Relaxed crystal structures

TiTa2B3 (Cmcm), relaxed in r2SCAN+D4:
{"group": "Cmcm", "cell": {"a": 3.263, "b": 8.625, "c": 9.308}, "sites": [["Ti", "4c", 0, 0.1464, 0.25], ["B", "4c", 0, 0.4448, 0.25], ["Ta", "8f", 0, 0.1449, 0.5841], ["B", "8f", 0, 0.4392, 0.5847]]}

Y2HPO2 (Cmcm), relaxed in r2SCAN+D4:
{"group": "Cmcm", "cell": {"a": 3.854, "b": 6.477, "c": 13.911}, "sites": [["Y", "8f", 0, 0.3331, 0.1023], ["O", "8f", 0, 0.6686, 0.0617], ["P", "4c", 0, -0.0141, 0.25], ["H", "4c", 0, 0.765, 0.25]]}

Y2HPO2 (Cmcm), relaxed in r2SCAN+D4:
{"group": "Cmcm", "cell": {"a": 3.806, "b": 6.621, "c": 13.995}, "sites": [["Y", "8f", 0, 0.3368, 0.1013], ["O", "8f", 0, 0.6644, 0.0624], ["P", "4c", 0, -0.0327, 0.25], ["H", "4c", 0, 0.1832, 0.25]]}

La2HPO2 (Cmcm), relaxed in r2SCAN+D4:
{"group": "Cmcm", "cell": {"a": 4.087, "b": 6.987, "c": 14.906}, "sites": [["La", "8f", 0, 0.3354, 0.102], ["O", "8f", 0, 0.6653, 0.0611], ["P", "4c", 0, -0.0262, 0.25], ["H", "4c", 0, 0.178, 0.25]]}

La2HPO2 (Cmcm), relaxed in r2SCAN+D4:
{"group": "Cmcm", "cell": {"a": 4.114, "b": 6.919, "c": 14.66}, "sites": [["La", "8f", 0, 0.3326, 0.1037], ["O", "8f", 0, 0.6676, 0.0608], ["P", "4c", 0, -0.0102, 0.25], ["H", "4c", 0, 0.7822, 0.25]]}

Nd2HPO2 (Cmcm), relaxed in r2SCAN+D4:
{"group": "Cmcm", "cell": {"a": 4.032, "b": 6.766, "c": 14.416}, "sites": [["Nd", "8f", 0, 0.3325, 0.1034], ["O", "8f", 0, 0.6681, 0.0615], ["P", "4c", 0, -0.0127, 0.25], ["H", "4c", 0, 0.7754, 0.25]]}

Th2PN2H (Cmcm), relaxed in r2SCAN+D4:
{"group": "Cmcm", "cell": {"a": 4.062, "b": 6.863, "c": 14.618}, "sites": [["Th", "8f", 0, 0.3328, 0.1001], ["N", "8f", 0, 0.6677, 0.0621], ["P", "4c", 0, -0.0108, 0.25], ["H", "4c", 0, 0.7799, 0.25]]}

La2HAsO2 (Cmcm), relaxed in r2SCAN+D4:
{"group": "Cmcm", "cell": {"a": 4.135, "b": 6.969, "c": 14.893}, "sites": [["La", "8f", 0, 0.3327, 0.1015], ["O", "8f", 0, 0.6673, 0.0598], ["As", "4c", 0, -0.0079, 0.25], ["H", "4c", 0, 0.7724, 0.25]]}

Ac2HPO2 (Cmcm), relaxed in r2SCAN+D4:
{"group": "Cmcm", "cell": {"a": 4.264, "b": 7.132, "c": 15.121}, "sites": [["Ac", "8f", 0, 0.3318, 0.1047], ["O", "8f", 0, 0.6679, 0.0603], ["P", "4c", 0, -0.0103, 0.25], ["H", "4c", 0, 0.7882, 0.25]]}

La(NH2)I2 (Cmcm), relaxed in r2SCAN+D4:
{"group": "Cmcm", "cell": {"a": 4.182, "b": 14.572, "c": 9.929}, "sites": [["La", "4c", 0, 0.2623, 0.25], ["N", "4c", 0, 0.8536, 0.25], ["I", "8f", 0, 0.3651, 0.9431], ["H", "8f", 0, 0.896, 0.1683]]}

La2HPO2 (Cm), relaxed in r2SCAN+D4:
{"group": "Cm", "cell": {"a": 6.909, "b": 4.141, "c": 7.289, "beta": 88.31}, "sites": [["La", "2a", 0.333, 0, 0.29], ["La", "2a", 0.6555, 0, 0.7067], ["O", "2a", 0.3218, 0, 0.6198], ["O", "2a", 0.6665, 0, 0.3757], ["P", "2a", 0.9913, 0, -0.0008], ["H", "2a", 0.1953, 0, 0.9555]]}

La2HPO2 (Imm2), relaxed in r2SCAN+D4:
{"group": "Imm2", "cell": {"a": 4.093, "b": 12.989, "c": 3.939}, "sites": [["La", "4d", 0, 0.3454, 0], ["O", "4d", 0, 0.2476, 0.4959], ["P", "2a", 0, 0, -0.0334], ["H", "2a", 0, 0, 0.3331]]}

Ac2HPO2 (Pbcm), relaxed in r2SCAN+D4:
{"group": "Pbcm", "cell": {"a": 4.262, "b": 7.131, "c": 15.187}, "sites": [["Ac", "8e", 0.2474, 0.0818, 0.1043], ["H", "4d", 0.1671, 0.5487, 0.25], ["P", "4d", 0.2725, 0.7405, 0.25], ["O", "8e", 0.2525, 0.0817, 0.5604]]}

TaW2B3 (Cmcm), relaxed in r2SCAN+D4:
{"group": "Cmcm", "cell": {"a": 3.193, "b": 8.507, "c": 9.315}, "sites": [["Ta", "4c", 0, 0.1456, 0.25], ["B", "4c", 0, 0.4388, 0.25], ["W", "8f", 0, 0.1448, 0.5839], ["B", "8f", 0, 0.4393, 0.5816]]}

Ac2HPO2 (Cm), relaxed in r2SCAN+D4:
{"group": "Cm", "cell": {"a": 7.123, "b": 4.295, "c": 7.52, "beta": 88.18}, "sites": [["Ac", "2a", 0.333, 0, 0.288], ["Ac", "2a", 0.6562, 0, 0.7087], ["O", "2a", 0.3215, 0, 0.6193], ["O", "2a", 0.6676, 0, 0.3761], ["P", "2a", 0.9929, 0, -0.0014], ["H", "2a", 0.1902, 0, 0.9538]]}

Ac2HPO2 (Imm2), relaxed in r2SCAN+D4:
{"group": "Imm2", "cell": {"a": 4.21, "b": 13.408, "c": 4.037}, "sites": [["Ac", "4d", 0, 0.3477, 0], ["O", "4d", 0, 0.2467, 0.4975], ["P", "2a", 0, 0, -0.0202], ["H", "2a", 0, 0, 0.3372]]}
